Relaxed structures from a DFT study of interstitial C near the interface of SiO2 on 4H-SiC(11-20)

They can include metastable forms and reference structures, such as a clean host or a free molecule. Learned potentials proposed many of the starting structures, and made any amorphous part.

A periodic cell (C81H4O57Si106, charge -2), relaxed in r2SCAN:
248
Lattice="10.6618 0 0 0 10.0772 0 0.455 0.5969 26.1351" pbc="T T T"
C 8.101 2.114 0.517
Si 2.802 0.151 0.619
C 2.824 2.074 0.579
C 6.413 9.522 0.61
Si 8.117 0.21 0.714
Si 4.57 5.186 0.725
C 4.546 7.073 0.66
C 10.044 7.221 0.739
Si 6.334 7.628 0.666
C 1.082 9.511 0.744
Si 1.021 2.633 0.766
Si 6.327 2.724 0.772
C 0.93 4.53 0.766
C 6.336 4.595 0.813
Si 9.918 5.351 0.784
Si 1.169 7.667 0.891
Si 9.022 2.73 2.137
Si 5.446 0.143 2.16
Si 0.129 0.171 2.219
Si 3.692 2.668 2.188
C 3.682 4.55 2.236
C 7.266 7.108 2.216
Si 9.041 7.771 2.236
C 3.673 9.615 2.188
C 9.013 9.659 2.224
C 5.46 2.036 2.256
C 0.12 2.054 2.254
C 9.028 4.62 2.263
Si 1.908 5.157 2.286
Si 7.248 5.225 2.309
Si 3.72 7.714 2.254
C 1.979 7.031 2.369
Si 2.799 0.167 3.743
C 2.796 2.058 3.739
C 8.136 2.089 3.714
C 6.356 9.618 3.72
Si 8.126 0.197 3.762
Si 1.016 2.681 3.791
Si 6.353 2.684 3.785
C 1.017 4.561 3.813
C 6.351 4.574 3.807
Si 4.579 5.199 3.782
Si 9.911 5.214 3.807
C 4.607 7.098 3.774
C 9.91 7.114 3.778
Si 1.031 7.72 3.828
Si 6.374 7.735 3.762
C 1.027 9.608 3.754
Si 0.136 0.163 5.306
Si 5.47 0.17 5.286
C 0.132 2.058 5.321
C 5.467 2.062 5.313
Si 3.69 2.684 5.293
Si 9.018 2.697 5.294
C 3.694 4.573 5.314
C 9.02 4.581 5.327
Si 1.916 5.204 5.339
Si 7.244 5.207 5.336
C 1.922 7.098 5.344
C 7.251 7.105 5.305
Si 3.699 7.724 5.309
Si 9.025 7.735 5.317
C 3.691 9.614 5.286
C 9.016 9.625 5.294
Si 2.803 0.172 6.837
Si 8.13 0.176 6.838
C 2.801 2.064 6.831
C 8.131 2.068 6.836
C 4.585 7.103 6.838
C 9.913 7.104 6.85
Si 6.359 7.73 6.846
C 1.026 9.617 6.843
C 6.356 9.617 6.825
Si 1.022 2.69 6.864
Si 6.356 2.691 6.856
C 1.03 4.576 6.867
C 6.359 4.579 6.867
Si 4.584 5.209 6.856
Si 9.918 5.208 6.861
Si 1.027 7.729 6.866
C 5.467 2.065 8.392
C 10.796 2.067 8.404
Si 3.688 2.69 8.379
Si 9.023 2.695 8.385
C 3.698 4.576 8.389
C 9.034 4.582 8.394
Si 1.922 5.206 8.405
Si 7.257 5.212 8.405
C 1.922 7.104 8.395
C 7.255 7.106 8.378
Si 3.701 7.727 8.377
Si 9.03 7.731 8.39
C 3.692 9.616 8.371
C 9.022 9.621 8.374
Si 5.468 10.245 8.375
Si 10.8 10.252 8.389
C 2.797 2.061 9.905
C 8.132 2.072 9.924
Si 6.355 2.694 9.94
C 1.039 4.581 9.947
C 6.374 4.58 9.94
Si 4.597 5.203 9.928
Si 9.923 5.217 9.934
C 4.595 7.098 9.897
C 9.927 7.111 9.92
Si 1.036 7.732 9.934
Si 6.37 7.732 9.915
C 1.022 9.623 9.922
C 6.356 9.623 9.912
Si 2.798 10.246 9.912
Si 8.134 10.253 9.917
Si 1.024 2.695 9.952
Si 3.683 2.686 11.434
C 7.286 7.11 11.442
Si 3.708 7.714 11.428
C 3.69 9.607 11.447
C 9.018 9.626 11.448
C 5.458 2.075 11.483
C 10.788 2.082 11.514
Si 9.018 2.706 11.47
C 3.712 4.566 11.464
C 9.052 4.589 11.471
Si 1.943 5.215 11.489
Si 7.277 5.214 11.475
C 1.934 7.106 11.461
Si 9.059 7.734 11.472
Si 5.454 10.259 11.453
Si 10.792 10.257 11.468
C 2.751 2.038 12.914
C 4.653 7.041 12.893
C 8.098 2.064 12.991
Si 6.352 2.706 13.04
C 6.409 4.588 13.041
Si 4.623 5.168 13.005
Si 9.969 5.227 13.011
C 9.956 7.108 13.015
Si 1.073 7.731 13.023
Si 6.39 7.746 12.955
C 1.014 9.61 12.993
C 6.319 9.637 12.976
Si 2.775 10.234 12.982
Si 8.092 10.248 12.976
Si 1.033 2.733 13.07
C 1.102 4.626 13.06
Si 3.586 2.603 14.434
Si 9.003 2.734 14.444
Si 3.867 7.678 14.396
C 8.99 9.602 14.441
C 9.077 4.606 14.532
Si 7.337 5.324 14.543
C 2.085 7.199 14.548
C 7.259 7.181 14.503
C 3.737 9.523 14.466
Si 10.707 10.213 14.482
C 5.373 2.045 14.561
C 10.744 2.017 14.577
C 3.758 4.503 14.584
Si 2.015 5.305 14.618
Si 9.04 7.748 14.564
Si 5.462 10.228 14.563
H 8.523 9.978 15.358
H 2.894 2.096 15.634
O 4.763 7.268 15.737
O 0.605 9.502 15.837
O 3.095 9.488 15.8
O 6.2 9.485 15.833
O 5.501 2.699 15.877
O 1.055 4.908 15.864
O 6.453 5.021 15.892
O 0.377 2.293 16.013
O 8.479 2.277 15.957
Si 5.011 4.289 15.983
Si 10.089 5.21 16.034
Si 6.298 7.836 15.972
Si 1.807 8.427 15.952
C 9.676 6.984 16.176
Si 9.723 2.645 16.959
O 9.716 4.231 17.305
O 9.686 7.607 17.285
O 4.356 4.601 17.422
O 1.767 7.663 17.36
O 6.876 7.53 17.461
O 9.66 1.871 18.354
Si 7.113 8.171 18.935
Si 4.542 4.267 18.978
Si 1.653 7.799 18.953
O 8.451 9.066 19.125
O 5.763 9.05 19.173
O 4.069 2.767 19.275
O 6.102 4.358 19.376
O 3.221 8.001 19.357
O 0.568 8.937 19.364
O 3.61 10.41 19.65
O 1.322 6.458 19.819
Si 9.309 2.077 19.915
O 3.672 5.261 19.884
Si 4.333 9.016 19.903
Si 9.785 9.241 20.037
O 7.758 2.456 20.131
O 7.177 7.095 20.142
Si 3.295 1.76 20.241
O 1.72 2.081 20.223
O 9.721 0.684 20.592
Si 6.878 3.704 20.637
O 10.149 3.228 20.68
Si 2.411 5.721 20.776
Si 0.959 3.019 21.294
O 7.739 4.873 21.327
O 1.682 4.45 21.445
O 9.711 8.376 21.398
O 4.577 8.678 21.468
Si 7.155 6.355 21.574
O 5.819 3.245 21.749
O 3.715 1.802 21.8
O 2.994 6.625 21.998
O 5.628 6.346 22.136
Si 4.388 7.362 22.387
Si 5.004 2.215 22.663
O 8.069 7.002 22.743
O 0.986 2.312 22.765
Si 8.97 8.34 22.822
O 5.902 0.928 22.978
O 7.987 9.579 23.131
Si 7.192 0.667 23.919
O 8.081 2.03 23.919
O 4.401 7.847 23.924
O 4.544 2.905 24.036
O 10.112 8.26 23.974
O 10.041 3.778 24.053
Si 0.858 3.131 24.155
O 2.232 4.009 24.327
O 7.592 4.562 24.432
Si 8.643 3.304 24.751
Si 3.642 3.661 25.126
Si 3.958 8.334 25.388
Si 10.295 8.971 25.409
O 6.476 10.481 25.374
O 4.317 5.092 25.531
Si 7.763 5.794 25.507
O 7.44 7.417 25.465
O 0.966 9.942 25.512
O 3.869 9.974 25.474
O 9.148 10.114 25.523
O 0.766 2.447 25.625
H 6.015 2.891 25.738
O 9.374 5.654 25.678
O 2.466 7.732 25.705
H 1.912 5.526 26.033

A periodic cell (C81H4O57Si106, charge -1, net moment 1 μB), relaxed in r2SCAN:
248
Lattice="10.6618 0 0 0 10.0772 0 0.455 0.5969 26.1351" pbc="T T T"
C 8.097 2.121 0.521
Si 2.803 0.162 0.619
C 2.82 2.086 0.576
C 6.412 9.527 0.623
Si 8.113 0.219 0.721
Si 4.566 5.197 0.722
C 4.546 7.085 0.659
C 10.049 7.228 0.749
Si 6.337 7.631 0.665
Si 1.013 2.637 0.754
Si 6.323 2.732 0.767
C 0.926 4.535 0.771
C 6.33 4.604 0.813
Si 9.914 5.359 0.784
C 1.085 9.52 0.759
Si 1.175 7.675 0.89
Si 9.014 2.734 2.135
Si 0.121 0.175 2.226
Si 5.442 0.154 2.167
C 0.113 2.059 2.248
Si 3.69 2.672 2.183
C 3.678 4.556 2.237
C 7.264 7.112 2.22
Si 9.041 7.775 2.239
C 3.669 9.621 2.194
C 9.009 9.662 2.229
C 5.454 2.042 2.252
C 9.02 4.624 2.264
Si 1.904 5.164 2.286
Si 7.242 5.228 2.308
Si 3.713 7.717 2.254
C 1.978 7.035 2.371
C 2.786 2.06 3.733
C 8.125 2.089 3.713
C 6.349 9.617 3.723
Si 2.793 0.168 3.751
Si 8.12 0.196 3.76
Si 1.004 2.681 3.789
Si 6.342 2.683 3.782
C 1.009 4.563 3.812
C 6.341 4.573 3.808
Si 4.569 5.2 3.785
Si 9.902 5.214 3.806
C 4.604 7.1 3.776
C 9.908 7.115 3.782
Si 1.029 7.719 3.827
Si 6.372 7.733 3.767
C 1.021 9.61 3.761
Si 0.125 0.166 5.309
Si 5.455 0.165 5.288
C 0.119 2.058 5.314
C 5.454 2.058 5.308
Si 3.675 2.681 5.294
Si 9.007 2.692 5.289
C 3.679 4.572 5.315
C 9.01 4.578 5.323
Si 1.904 5.201 5.341
Si 7.233 5.206 5.337
C 1.913 7.097 5.349
C 7.243 7.102 5.306
Si 3.69 7.722 5.319
Si 9.015 7.732 5.317
C 3.68 9.611 5.292
C 9.005 9.623 5.294
Si 2.788 0.162 6.845
Si 8.117 0.168 6.84
C 2.785 2.057 6.829
C 8.115 2.062 6.825
C 9.903 7.102 6.844
Si 6.347 7.722 6.847
C 1.01 9.611 6.844
C 6.34 9.611 6.827
Si 1.008 2.684 6.859
Si 6.338 2.681 6.854
C 1.014 4.572 6.866
C 6.343 4.57 6.859
Si 4.568 5.2 6.862
Si 9.901 5.205 6.86
C 4.572 7.096 6.851
Si 1.018 7.723 6.879
C 5.446 2.054 8.384
C 10.779 2.062 8.39
Si 3.67 2.677 8.381
Si 9.002 2.683 8.379
C 3.679 4.566 8.39
C 9.01 4.571 8.381
Si 1.907 5.205 8.411
Si 7.233 5.2 8.398
C 1.905 7.099 8.407
C 7.232 7.095 8.376
Si 3.678 7.715 8.401
Si 9.011 7.722 8.382
C 3.672 9.604 8.381
C 9.002 9.612 8.37
Si 5.445 10.237 8.381
Si 10.782 10.243 8.39
C 2.78 2.046 9.904
C 8.102 2.053 9.904
Si 1.007 2.695 9.939
Si 6.329 2.674 9.936
C 1.028 4.582 9.941
C 6.343 4.56 9.925
Si 4.566 5.192 9.943
Si 9.91 5.2 9.918
C 4.554 7.083 9.93
C 9.912 7.094 9.897
Si 6.327 7.712 9.915
C 1.003 9.613 9.923
C 6.326 9.603 9.911
Si 2.783 10.226 9.938
Si 8.102 10.237 9.911
Si 1.023 7.722 9.959
Si 8.993 2.683 11.441
C 9.02 4.56 11.433
C 7.247 7.083 11.408
Si 8.995 7.716 11.411
C 8.99 9.608 11.428
Si 10.756 10.283 11.444
C 5.437 2.046 11.478
C 10.755 2.084 11.462
Si 3.658 2.659 11.451
C 3.685 4.549 11.473
Si 1.919 5.215 11.513
Si 7.247 5.19 11.457
C 1.893 7.113 11.527
Si 3.69 7.684 11.517
C 3.674 9.572 11.477
Si 5.436 10.226 11.469
C 2.731 1.976 12.915
C 9.847 7.076 12.91
C 8.09 2.022 12.971
Si 1.007 2.694 13.023
Si 6.34 2.659 13.034
C 6.387 4.546 13.008
C 1.062 4.56 13.027
Si 4.597 5.125 13.032
Si 9.943 5.205 12.95
C 4.696 7.009 12.964
Si 6.407 7.709 12.956
Si 0.875 7.826 12.998
C 6.325 9.595 12.982
C 0.938 9.698 12.973
Si 2.754 10.162 13.024
Si 8.101 10.199 12.986
Si 3.616 2.471 14.429
Si 8.956 2.74 14.418
C 10.687 2.09 14.535
C 9.028 4.601 14.458
Si 7.297 5.286 14.488
C 7.307 7.146 14.498
Si 9.069 7.661 14.505
C 3.753 9.447 14.549
C 9.027 9.524 14.47
Si 10.68 10.303 14.518
C 5.412 1.955 14.563
C 3.799 4.313 14.575
Si 2.075 5.089 14.592
Si 4.02 7.582 14.596
Si 5.493 10.165 14.587
C 2.49 6.767 14.718
C 1.422 7.699 14.677
H 8.51 9.883 15.366
H 2.918 1.964 15.625
O 6.46 4.928 15.843
O 0.949 4.969 15.785
O 6.326 9.487 15.84
O 8.444 2.317 15.941
O 0.32 2.493 15.936
O 5.527 2.583 15.89
Si 10.028 5.281 15.893
O 9.663 6.876 15.865
O 4.968 7.273 15.915
O 3.148 9.543 15.9
Si 5.031 4.17 15.973
Si 6.475 7.85 16.013
O 0.578 9.974 16.025
Si 1.675 8.786 16.055
Si 9.678 2.795 16.912
O 9.582 4.408 17.21
O 4.392 4.535 17.403
O 1.565 7.91 17.414
O 7.164 7.541 17.458
O 9.69 2.041 18.32
Si 7.278 8.171 18.947
Si 4.577 4.305 18.972
Si 1.754 7.924 18.994
O 8.695 8.965 19.049
O 5.926 9.058 19.144
O 3.354 8.069 19.241
O 4.066 2.841 19.347
O 6.133 4.4 19.384
O 0.732 9.065 19.544
O 3.785 10.463 19.636
O 3.74 5.368 19.826
O 1.406 6.561 19.821
Si 9.337 2.168 19.885
Si 4.475 9.046 19.851
O 7.782 2.502 20.122
Si 9.896 9.311 20.096
O 1.745 2.029 20.231
O 7.292 7.127 20.18
Si 3.334 1.764 20.26
O 9.708 0.761 20.556
Si 6.889 3.728 20.646
O 10.203 3.293 20.656
Si 2.48 5.764 20.746
Si 1.011 3.038 21.261
O 1.775 4.456 21.366
O 7.767 4.875 21.353
O 4.667 8.678 21.418
O 9.744 8.461 21.451
Si 7.218 6.365 21.601
O 5.83 3.248 21.749
O 3.716 1.798 21.829
O 3.055 6.65 21.985
O 5.691 6.375 22.157
Si 4.446 7.392 22.371
Si 5.012 2.227 22.671
O 1.003 2.36 22.746
O 8.144 6.992 22.77
Si 8.992 8.359 22.859
O 5.902 0.937 22.997
O 7.973 9.566 23.171
Si 7.188 0.671 23.937
O 8.085 2.028 23.932
O 4.42 7.896 23.907
O 4.554 2.931 24.039
O 10.138 8.274 24.001
Si 0.858 3.156 24.142
O 10.036 3.791 24.052
O 2.229 4.035 24.329
O 7.586 4.564 24.438
Si 8.643 3.309 24.75
Si 3.639 3.679 25.12
Si 3.963 8.352 25.377
Si 10.302 8.986 25.429
O 6.469 10.491 25.395
O 4.31 5.109 25.534
Si 7.761 5.801 25.504
O 7.44 7.425 25.466
O 0.968 9.96 25.533
O 3.869 9.992 25.478
O 9.148 10.121 25.537
O 0.766 2.458 25.61
H 6.01 2.894 25.737
O 9.37 5.664 25.681
O 2.472 7.747 25.702
H 1.907 5.533 26.038

A periodic cell (C81H4O57Si106, charge -1, net moment 1 μB), relaxed in r2SCAN:
248
Lattice="10.6618 0 0 0 10.0772 0 0.455 0.5969 26.1351" pbc="T T T"
C 8.103 2.117 0.512
Si 2.803 0.154 0.609
C 2.822 2.078 0.573
C 6.416 9.523 0.603
Si 8.116 0.215 0.703
Si 4.569 5.19 0.716
C 4.551 7.079 0.67
C 10.046 7.226 0.737
Si 6.34 7.627 0.658
C 1.082 9.518 0.745
Si 1.016 2.636 0.751
Si 6.329 2.728 0.758
C 0.93 4.534 0.764
C 6.335 4.6 0.805
Si 9.917 5.357 0.775
Si 1.169 7.675 0.885
Si 9.017 2.736 2.127
Si 0.121 0.179 2.213
Si 5.443 0.157 2.151
C 5.458 2.045 2.246
C 0.116 2.063 2.247
Si 3.692 2.674 2.176
C 3.68 4.557 2.233
C 7.266 7.115 2.215
Si 9.041 7.778 2.229
C 3.67 9.623 2.185
C 9.009 9.666 2.218
C 9.023 4.628 2.259
Si 1.906 5.168 2.279
Si 7.245 5.231 2.3
Si 3.715 7.719 2.252
C 1.977 7.04 2.367
Si 2.794 0.177 3.739
Si 8.121 0.205 3.749
C 2.788 2.069 3.728
C 8.128 2.099 3.708
C 6.35 9.626 3.712
Si 1.006 2.69 3.784
Si 6.345 2.692 3.774
C 1.011 4.571 3.807
C 6.344 4.583 3.804
Si 4.572 5.209 3.778
Si 9.904 5.223 3.801
C 4.606 7.109 3.773
C 9.909 7.125 3.778
Si 1.029 7.729 3.819
Si 6.373 7.742 3.76
C 1.02 9.619 3.752
Si 0.125 0.181 5.299
Si 5.456 0.18 5.276
C 0.121 2.072 5.312
C 5.456 2.074 5.304
Si 3.677 2.696 5.286
Si 9.009 2.707 5.286
C 3.681 4.586 5.309
C 9.012 4.594 5.324
Si 1.906 5.215 5.333
Si 7.236 5.222 5.332
C 1.914 7.112 5.34
C 7.245 7.118 5.303
Si 3.692 7.737 5.307
Si 9.016 7.747 5.314
C 3.68 9.626 5.28
C 9.005 9.639 5.287
Si 2.788 0.183 6.829
Si 8.117 0.19 6.831
C 2.786 2.078 6.822
C 8.118 2.085 6.826
Si 6.34 2.704 6.85
C 4.575 7.117 6.837
C 9.904 7.123 6.849
Si 6.349 7.744 6.841
C 1.01 9.631 6.836
C 6.34 9.633 6.819
Si 1.009 2.702 6.856
C 1.015 4.59 6.861
C 6.347 4.593 6.86
Si 4.571 5.222 6.853
Si 9.902 5.227 6.863
Si 1.019 7.743 6.865
C 5.449 2.084 8.382
C 10.778 2.083 8.392
Si 3.671 2.704 8.371
Si 9.004 2.712 8.382
C 3.683 4.593 8.383
C 9.015 4.601 8.394
Si 1.907 5.224 8.401
Si 7.238 5.229 8.4
C 1.905 7.12 8.39
C 7.237 7.125 8.374
Si 3.682 7.743 8.378
Si 9.011 7.75 8.39
C 3.67 9.631 8.362
C 8.999 9.639 8.363
Si 5.446 10.266 8.37
Si 10.777 10.267 8.381
C 2.776 2.078 9.892
C 8.111 2.095 9.915
Si 1.002 2.707 9.947
Si 6.334 2.713 9.936
C 1.022 4.594 9.931
C 6.356 4.601 9.936
Si 4.577 5.226 9.929
Si 9.912 5.236 9.939
C 4.573 7.119 9.899
C 9.903 7.131 9.925
Si 1.015 7.75 9.93
Si 6.347 7.752 9.915
C 0.995 9.64 9.913
C 6.327 9.643 9.904
Si 2.773 10.261 9.91
Si 8.105 10.274 9.903
Si 3.658 2.703 11.433
C 1.901 7.117 11.446
C 7.253 7.134 11.44
Si 3.677 7.731 11.443
C 3.652 9.623 11.435
C 8.977 9.654 11.428
Si 5.41 10.279 11.447
C 5.434 2.096 11.47
C 10.76 2.093 11.5
Si 8.999 2.735 11.461
C 3.697 4.585 11.458
C 9.041 4.621 11.479
Si 1.923 5.226 11.472
Si 7.259 5.238 11.479
Si 9.021 7.766 11.473
Si 10.76 10.27 11.465
C 2.726 2.048 12.901
C 4.602 7.066 12.915
Si 6.317 7.77 12.944
Si 8.032 10.315 12.934
C 8.075 2.123 12.979
Si 6.323 2.728 13.036
C 1.075 4.62 13.023
C 6.407 4.609 13.038
Si 4.622 5.196 13.005
Si 9.952 5.269 13.035
C 9.91 7.156 13.046
Si 1.053 7.734 13.021
C 0.977 9.614 12.982
C 6.263 9.666 12.971
Si 2.736 10.236 12.986
Si 1.011 2.733 13.055
Si 3.578 2.596 14.424
C 8.926 9.691 14.372
Si 8.979 2.771 14.46
Si 7.33 5.349 14.544
C 2.049 7.11 14.488
C 7.185 7.205 14.48
Si 3.777 7.712 14.458
Si 8.879 7.879 14.476
C 3.633 9.531 14.485
Si 10.678 10.219 14.48
C 5.362 2.041 14.553
C 10.711 2.025 14.561
C 3.782 4.488 14.553
C 9.1 4.663 14.59
Si 2.056 5.253 14.55
Si 5.379 10.221 14.58
H 8.45 10.045 15.292
H 2.884 2.093 15.624
O 4.724 7.246 15.746
O 2.939 9.313 15.745
O 1.21 4.689 15.815
O 0.513 9.489 15.833
O 6.146 9.48 15.839
O 5.498 2.701 15.861
O 6.45 5.031 15.887
O 0.347 2.256 16
O 8.45 2.313 15.964
Si 5.008 4.29 15.977
O 9.269 7.535 16.035
Si 6.237 7.834 15.984
Si 1.431 8.11 15.999
Si 10.318 5.154 16.082
C 10.508 6.964 16.245
Si 9.715 2.627 16.958
O 9.79 4.215 17.32
O 4.376 4.581 17.431
O 2.056 7.678 17.445
O 6.836 7.507 17.469
O 9.632 1.837 18.337
Si 7.17 8.115 18.938
Si 4.591 4.201 18.974
Si 1.852 7.761 19.011
O 8.642 8.814 18.99
O 4.119 2.69 19.238
O 5.913 9.1 19.258
O 6.158 4.285 19.357
O 0.685 8.853 19.372
O 3.4 7.918 19.499
O 3.679 10.346 19.729
Si 9.325 2.006 19.91
O 3.748 5.155 19.945
O 1.44 6.421 19.85
Si 4.477 8.996 19.99
Si 9.883 9.136 20.006
Si 3.342 1.721 20.241
O 1.763 2.031 20.218
O 7.783 2.385 20.174
O 7.192 7.052 20.16
O 9.724 0.581 20.523
Si 6.921 3.66 20.641
O 10.183 3.141 20.676
Si 2.492 5.656 20.819
Si 0.997 2.965 21.29
O 7.797 4.832 21.315
O 9.753 8.32 21.393
O 1.705 4.402 21.463
Si 7.203 6.305 21.591
O 4.726 8.643 21.552
O 3.736 1.827 21.805
O 5.858 3.244 21.766
O 3.075 6.564 22.041
O 5.692 6.277 22.19
Si 4.465 7.309 22.427
Si 5.029 2.218 22.667
O 1 2.269 22.771
O 8.117 6.969 22.753
Si 9 8.319 22.812
O 5.915 0.92 22.979
O 8.009 9.558 23.118
Si 7.208 0.645 23.907
O 8.094 2.012 23.922
O 4.564 2.905 24.044
O 10.048 3.77 24.038
O 4.447 7.806 23.963
O 10.138 8.262 23.971
Si 0.862 3.116 24.141
O 2.232 3.999 24.324
O 7.595 4.553 24.429
Si 8.65 3.297 24.735
Si 3.644 3.662 25.114
Si 3.968 8.332 25.393
Si 10.302 8.975 25.402
O 6.481 10.462 25.365
O 4.313 5.094 25.532
Si 7.766 5.794 25.493
O 7.444 7.418 25.462
O 0.969 9.95 25.517
O 3.873 9.975 25.474
O 9.15 10.111 25.519
O 0.76 2.446 25.62
H 6.018 2.881 25.731
O 9.376 5.655 25.671
O 2.471 7.738 25.707
H 1.911 5.529 26.029

A periodic cell (C81H4O57Si106, charge -1, net moment 1 μB), relaxed in r2SCAN:
248
Lattice="10.6618 0 0 0 10.0772 0 0.455 0.5969 26.1351" pbc="T T T"
C 8.097 2.119 0.519
Si 2.804 0.157 0.614
C 2.826 2.082 0.567
C 6.412 9.527 0.628
Si 8.113 0.217 0.721
Si 4.567 5.197 0.725
C 4.55 7.083 0.669
C 10.049 7.224 0.743
Si 6.339 7.63 0.667
Si 1.016 2.633 0.75
Si 6.324 2.73 0.767
C 0.927 4.531 0.764
C 6.331 4.602 0.81
Si 9.915 5.355 0.779
C 1.085 9.517 0.751
Si 1.174 7.671 0.885
Si 9.017 2.731 2.132
Si 0.123 0.173 2.22
Si 5.444 0.151 2.17
C 0.117 2.056 2.244
Si 3.693 2.669 2.179
C 3.68 4.553 2.236
C 7.268 7.11 2.218
Si 9.044 7.772 2.236
C 3.67 9.619 2.19
C 9.012 9.66 2.228
C 5.457 2.039 2.252
C 9.022 4.622 2.259
Si 1.906 5.162 2.28
Si 7.244 5.226 2.304
Si 3.715 7.715 2.255
C 1.98 7.032 2.364
Si 2.796 0.166 3.746
C 2.788 2.058 3.729
C 8.129 2.087 3.71
C 6.353 9.615 3.724
Si 8.124 0.194 3.76
Si 1.007 2.679 3.784
Si 6.346 2.681 3.78
C 1.012 4.56 3.805
C 6.344 4.572 3.805
Si 4.572 5.198 3.781
Si 9.905 5.212 3.801
C 4.608 7.098 3.773
C 9.911 7.113 3.777
Si 1.032 7.717 3.818
Si 6.375 7.731 3.766
C 1.023 9.608 3.755
Si 0.129 0.164 5.305
Si 5.46 0.163 5.287
C 0.123 2.055 5.309
C 5.458 2.057 5.306
Si 3.679 2.68 5.288
Si 9.012 2.69 5.287
C 3.682 4.57 5.309
C 9.013 4.576 5.319
Si 1.908 5.2 5.332
Si 7.237 5.205 5.333
C 1.918 7.095 5.334
C 7.249 7.101 5.303
Si 3.695 7.72 5.311
Si 9.02 7.73 5.314
C 3.684 9.61 5.286
C 9.009 9.621 5.293
Si 2.794 0.161 6.838
Si 8.123 0.166 6.841
C 2.79 2.056 6.822
C 8.12 2.06 6.824
C 4.58 7.095 6.838
C 9.909 7.1 6.84
Si 6.354 7.721 6.844
C 1.016 9.61 6.838
C 6.347 9.61 6.826
Si 1.012 2.681 6.853
Si 6.343 2.681 6.852
C 1.017 4.569 6.856
C 6.347 4.57 6.856
Si 4.573 5.2 6.854
Si 9.905 5.204 6.856
Si 1.024 7.721 6.862
C 5.453 2.055 8.383
C 10.783 2.057 8.383
Si 3.675 2.678 8.373
Si 9.007 2.68 8.379
C 3.684 4.567 8.381
C 9.014 4.568 8.378
Si 1.909 5.203 8.397
Si 7.239 5.201 8.394
C 1.913 7.096 8.377
C 7.242 7.096 8.372
Si 3.686 7.716 8.382
Si 9.02 7.72 8.383
C 3.68 9.605 8.373
C 9.01 9.609 8.373
Si 5.456 10.237 8.38
Si 10.788 10.24 8.388
C 2.784 2.049 9.895
C 8.111 2.049 9.908
Si 1.008 2.682 9.933
Si 6.338 2.677 9.934
C 1.024 4.569 9.924
C 6.351 4.565 9.924
Si 4.575 5.199 9.927
Si 9.911 5.198 9.916
C 4.578 7.09 9.904
C 9.916 7.092 9.899
Si 1.03 7.718 9.928
Si 6.351 7.716 9.916
C 1.011 9.61 9.917
C 6.342 9.606 9.913
Si 2.789 10.229 9.928
Si 8.12 10.231 9.923
Si 3.665 2.674 11.433
Si 8.996 2.673 11.448
C 9.022 4.554 11.435
C 1.903 7.111 11.442
C 7.269 7.091 11.425
Si 9.038 7.708 11.445
C 5.442 2.057 11.473
C 10.76 2.062 11.464
C 3.689 4.559 11.455
Si 1.917 5.224 11.469
Si 7.252 5.196 11.46
Si 3.681 7.696 11.459
C 3.682 9.588 11.464
C 9.009 9.601 11.451
Si 5.447 10.237 11.464
Si 10.786 10.248 11.469
C 2.735 2.014 12.9
C 4.67 7.037 12.923
C 8.083 2.028 12.983
Si 1.008 2.701 13.002
Si 6.334 2.677 13.032
C 1.057 4.563 13.001
C 6.382 4.563 13.015
Si 4.6 5.157 13.003
Si 9.939 5.203 12.954
C 9.915 7.063 12.951
Si 6.401 7.726 12.961
C 6.324 9.617 12.99
C 0.995 9.657 13.007
Si 2.76 10.207 13.001
Si 8.113 10.203 13.008
Si 1.004 7.754 13.088
Si 3.577 2.559 14.42
Si 8.966 2.738 14.423
C 2.214 7.011 14.376
C 10.703 2.097 14.51
C 9.026 4.603 14.474
Si 1.997 5.222 14.527
Si 7.294 5.316 14.497
C 7.301 7.175 14.501
Si 3.886 7.651 14.466
Si 9.121 7.678 14.548
C 3.715 9.512 14.521
C 9.046 9.541 14.499
C 5.367 2.014 14.558
C 3.738 4.44 14.564
Si 5.459 10.204 14.578
Si 10.72 10.29 14.563
C 1.112 7.822 14.963
H 8.518 9.895 15.392
H 2.879 2.062 15.619
O 0.96 5.12 15.789
O 4.816 7.279 15.799
O 6.238 9.484 15.838
O 0.352 2.596 15.877
O 5.487 2.674 15.871
O 6.427 5.001 15.853
Si 10.007 5.296 15.924
O 3.124 9.605 15.883
O 8.483 2.304 15.957
Si 4.987 4.262 15.964
O 9.54 6.855 15.962
Si 6.353 7.836 15.979
O 0.574 10.131 16.137
Si 1.648 8.922 16.218
Si 9.73 2.792 16.904
O 9.621 4.396 17.237
O 4.339 4.596 17.401
O 6.982 7.542 17.462
O 1.661 8.042 17.563
O 9.781 2.023 18.305
Si 7.217 8.176 18.936
Si 4.528 4.306 18.962
O 8.673 8.917 19.005
Si 1.759 7.975 19.145
O 5.91 9.116 19.201
O 4.108 2.793 19.281
O 6.075 4.471 19.383
O 3.362 8.034 19.424
O 0.705 9.108 19.644
O 3.717 10.442 19.712
Si 9.323 2.173 19.844
O 3.626 5.281 19.852
O 1.358 6.595 19.911
Si 4.48 9.064 19.95
O 7.77 2.569 19.969
Si 9.826 9.306 20.099
O 1.75 2.108 20.218
O 7.24 7.144 20.181
Si 3.331 1.798 20.255
O 9.588 0.754 20.54
Si 6.888 3.759 20.586
O 10.17 3.268 20.674
Si 2.429 5.763 20.809
Si 0.979 3.049 21.285
O 7.779 4.888 21.305
O 9.658 8.456 21.447
O 1.681 4.492 21.455
O 4.715 8.695 21.508
Si 7.201 6.361 21.591
O 5.884 3.229 21.716
O 3.715 1.883 21.821
O 3.06 6.647 22.02
O 5.674 6.332 22.15
Si 4.459 7.372 22.405
Si 5.028 2.264 22.66
O 0.99 2.328 22.75
O 8.105 6.979 22.782
Si 8.946 8.351 22.873
O 5.875 0.951 23.008
O 7.929 9.555 23.193
Si 7.161 0.677 23.945
O 8.074 2.023 23.932
O 4.451 7.854 23.944
O 4.585 2.986 24.022
O 10.035 3.778 24.05
O 10.115 8.275 23.993
Si 0.855 3.137 24.144
O 2.229 4.016 24.324
O 7.587 4.56 24.435
Si 8.64 3.303 24.748
Si 3.643 3.685 25.115
Si 3.968 8.342 25.391
Si 10.298 8.983 25.423
O 6.457 10.502 25.408
O 4.299 5.119 25.539
Si 7.761 5.798 25.5
O 7.442 7.423 25.468
O 0.968 9.952 25.523
O 3.869 9.982 25.475
O 9.148 10.121 25.537
O 0.764 2.447 25.613
H 6.009 2.895 25.738
O 9.371 5.66 25.675
O 2.474 7.741 25.7
H 1.907 5.53 26.031
